Relaxed structures from a DFT study of the aqueous equilibrium [Cu(H2O)4]⁺ + C2H3N4⁻ ⇌ [Cu(C2H4N4)(OH)] + 3 H2O; ligand, in any protonation state: 3-amino-1,2,4-triazole

They can include metastable forms and fragments. Learned potentials proposed many of the starting structures.

A dissolved species (2 C, 1 Cu, 5 H, 4 N and 1 O atoms, singlet), relaxed in B3LYP-D4 in a continuum of water:
13
pbc="F F F"
Cu -0.969 1.185 1.317
C 1.197 1.144 -0.658
N 0.225 0.468 0.039
C 0.318 -0.801 -0.405
N -0.403 -1.855 0.018
N 1.305 -0.845 -1.319
N 1.871 0.388 -1.487
H 1.386 2.208 -0.531
H -0.38 -2.715 -0.523
H -1.245 -1.672 0.557
O -2.081 1.862 2.621
H 1.629 -1.653 -1.847
H -2.852 2.286 2.217

A dissolved species (2 C, 1 Cu, 5 H, 4 N and 1 O atoms, singlet), relaxed in B3LYP-D4 in a continuum of water:
13
pbc="F F F"
Cu 0.545 0.787 1.286
C 0.286 0.117 -2.58
N -0.533 -0.915 -2.239
C -0.562 -0.825 -0.901
N -1.225 -1.714 -0.078
N 0.191 0.195 -0.446
N 0.746 0.812 -1.555
H 0.544 0.359 -3.612
H -1.472 -1.353 0.841
H -2.001 -2.195 -0.527
O 0.885 1.367 3.088
H 0.89 2.329 3.233
H 1.707 1.036 3.488

A dissolved species (2 C, 1 Cu, 5 H, 4 N and 1 O atoms, singlet), relaxed in B3LYP-D4 in a continuum of water:
13
pbc="F F F"
Cu 0.014 -0.086 2.024
C 1.009 -1.426 -0.381
N 0.321 -0.378 0.182
C -0.076 0.363 -0.871
N -0.75 1.528 -0.829
N 0.369 -0.24 -1.99
N 1.062 -1.379 -1.687
H 1.466 -2.219 0.208
H -1.159 1.886 -1.687
H -1.219 1.775 0.038
O -0.207 0.219 3.828
H 0.24 0.061 -2.954
H -1.072 -0.106 4.118

A dissolved species (2 C, 1 Cu, 5 H, 4 N and 1 O atoms, singlet), relaxed in B3LYP-D4 in a continuum of water:
13
pbc="F F F"
Cu -1.761 -0.278 0.853
C 0.525 -1.452 -0.488
N -0.108 -0.35 -0.065
C 0.717 0.685 -0.451
N 0.402 1.998 -0.259
N 1.805 0.262 -1.08
N 1.651 -1.091 -1.089
H 0.19 -2.48 -0.369
H 1.17 2.656 -0.355
H -0.23 2.202 0.511
O -3.408 -0.209 1.673
H 2.352 -1.695 -1.515
H -3.305 -0.248 2.635

A dissolved species with 12 outer waters (2 C, 1 Cu, 29 H, 4 N and 13 O atoms, singlet), relaxed in B3LYP-D4 in a continuum of water:
49
pbc="F F F"
Cu 0.022 -0.603 2.39
C 0.469 -2.574 0.275
N 0.097 -1.309 0.642
C -0.261 -0.715 -0.521
N -0.741 0.532 -0.663
N -0.104 -1.606 -1.514
N 0.36 -2.789 -1.013
H 0.817 -3.325 0.981
H -0.852 0.894 -1.606
H -0.561 1.224 0.075
O -0.058 0.117 4.095
H -0.262 -1.455 -2.542
H -0.591 -0.436 4.7
O 2.085 1.101 5.254
H 1.292 0.671 4.799
H 2.854 0.856 4.718
O 1.313 3.72 5.132
H 1.694 2.805 5.173
H 1.9 4.211 4.538
O 1.724 -1.938 -5.555
H 2.535 -1.497 -5.26
H 1.848 -2.891 -5.311
O -2.621 2.591 -2.631
H -3.071 1.834 -2.229
H -2.313 3.142 -1.867
O -0.891 2.618 3.749
H -0.195 3.121 4.227
H -0.645 1.659 3.917
O -0.51 -1.081 -4.173
H -0.511 -0.094 -4.191
H 0.293 -1.353 -4.68
O 2.005 -4.571 -4.892
H 1.572 -5.129 -5.556
H 1.542 -4.777 -4.039
O -0.525 1.693 -4.143
H -1.27 2.037 -3.588
H 0.279 2.025 -3.717
O -0.21 2.727 1.16
H 0.731 2.955 1.149
H -0.469 2.716 2.126
O 0.739 -5.088 -2.535
H 1.233 -5.709 -1.979
H 0.625 -4.272 -1.976
O -1.623 -1.507 5.902
H -2.204 -0.934 6.426
H -2.234 -2.071 5.401
O -1.708 4.178 -0.608
H -2.418 4.611 -0.111
H -1.181 3.686 0.071

A dissolved species with 12 outer waters (2 C, 1 Cu, 29 H, 4 N and 13 O atoms, singlet), relaxed in B3LYP-D4 in a continuum of water:
49
pbc="F F F"
Cu -1.914 -1.808 1.119
C -0.265 -3.066 -0.923
N -0.48 -2.039 -0.085
C 0.565 -1.184 -0.327
N 0.753 -0.007 0.351
N 1.392 -1.652 -1.248
N 0.844 -2.842 -1.61
H -0.892 -3.948 -1.035
H 1.412 0.62 -0.108
H -0.113 0.487 0.583
O -3.316 -1.477 2.292
H 1.283 -3.396 -2.384
H -3.928 -2.224 2.365
O -1.782 1.691 0.729
H -1.805 2.657 0.646
H -2.715 1.426 0.963
O -4.246 0.82 1.39
H -4.612 1.312 2.14
H -3.979 -0.076 1.762
O 1.37 3.286 0.082
H 0.495 3.194 0.488
H 1.999 2.939 0.763
O -0.819 1.478 3.444
H -1.124 1.547 2.514
H -1.425 0.816 3.86
O 2.793 0.083 -2.941
H 2.192 0.861 -2.832
H 2.411 -0.578 -2.314
O 1.63 0.299 3.07
H 0.771 0.731 3.309
H 1.44 -0.042 2.167
O -2.45 -0.437 4.559
H -2.821 -0.872 3.733
H -3.217 -0.052 5.01
O 3.117 2.327 1.979
H 3.329 2.998 2.644
H 2.617 1.623 2.467
O 2.068 -3.953 -3.806
H 2.918 -4.388 -3.641
H 2.291 -3.12 -4.297
O 2.606 -1.586 -5.081
H 1.866 -1.327 -5.65
H 2.638 -0.898 -4.365
O 1.016 2.142 -2.444
H 0.142 1.703 -2.326
H 1.209 2.531 -1.56
O -1.455 0.912 -1.956
H -1.633 1.182 -1.026
H -2.176 1.304 -2.472

A dissolved species with 12 outer waters (2 C, 1 Cu, 31 H, 4 N and 14 O atoms, singlet), relaxed in B3LYP-D4 in a continuum of water:
52
pbc="F F F"
Cu -0.831 -1.872 1.551
C -1.215 -2.64 -1.241
N -1.086 -1.651 -0.303
C -1.094 -0.502 -1.021
N -1.028 0.747 -0.537
N -1.234 -0.825 -2.319
N -1.304 -2.182 -2.466
H -1.24 -3.7 -0.994
H -0.845 1.503 -1.202
H -0.677 0.884 0.419
O -0.531 -2.038 3.38
H -1.184 -0.187 -3.141
H -0.369 -2.953 3.653
O -0.086 1.448 2.12
H 0.484 0.878 2.687
H -0.936 1.545 2.615
O -0.774 0.935 -4.437
H -0.441 1.648 -3.842
H 0.018 0.423 -4.714
O 0.038 0.664 6.155
H 0.639 0.423 5.419
H -0.801 0.23 5.893
O 1.222 -0.935 -4.964
H 0.605 -1.697 -5.127
H 1.849 -0.937 -5.703
O 2.171 2.57 -1.048
H 2.239 1.61 -0.824
H 1.882 2.999 -0.208
O -2.137 -0.659 4.922
H -2.875 -1.194 5.249
H -1.575 -1.266 4.343
O 1.259 3.666 1.332
H 0.723 2.9 1.666
H 0.618 4.377 1.183
O -0.076 2.786 -2.523
H 0.789 2.748 -2.03
H -0.274 3.728 -2.637
O -2.498 1.589 3.431
H -2.546 2.336 4.046
H -2.447 0.785 4.007
O 2.3 -0.103 -0.351
H 2.221 -0.704 -1.134
H 3.161 -0.315 0.038
O 1.327 -0.225 3.81
H 2.22 -0.535 3.602
H 0.712 -1.008 3.663
O 2.113 -1.802 -2.483
H 1.843 -1.445 -3.363
H 1.471 -2.504 -2.298
O -0.628 -2.932 -5.066
H -0.925 -2.786 -4.129
H -0.251 -3.825 -5.077
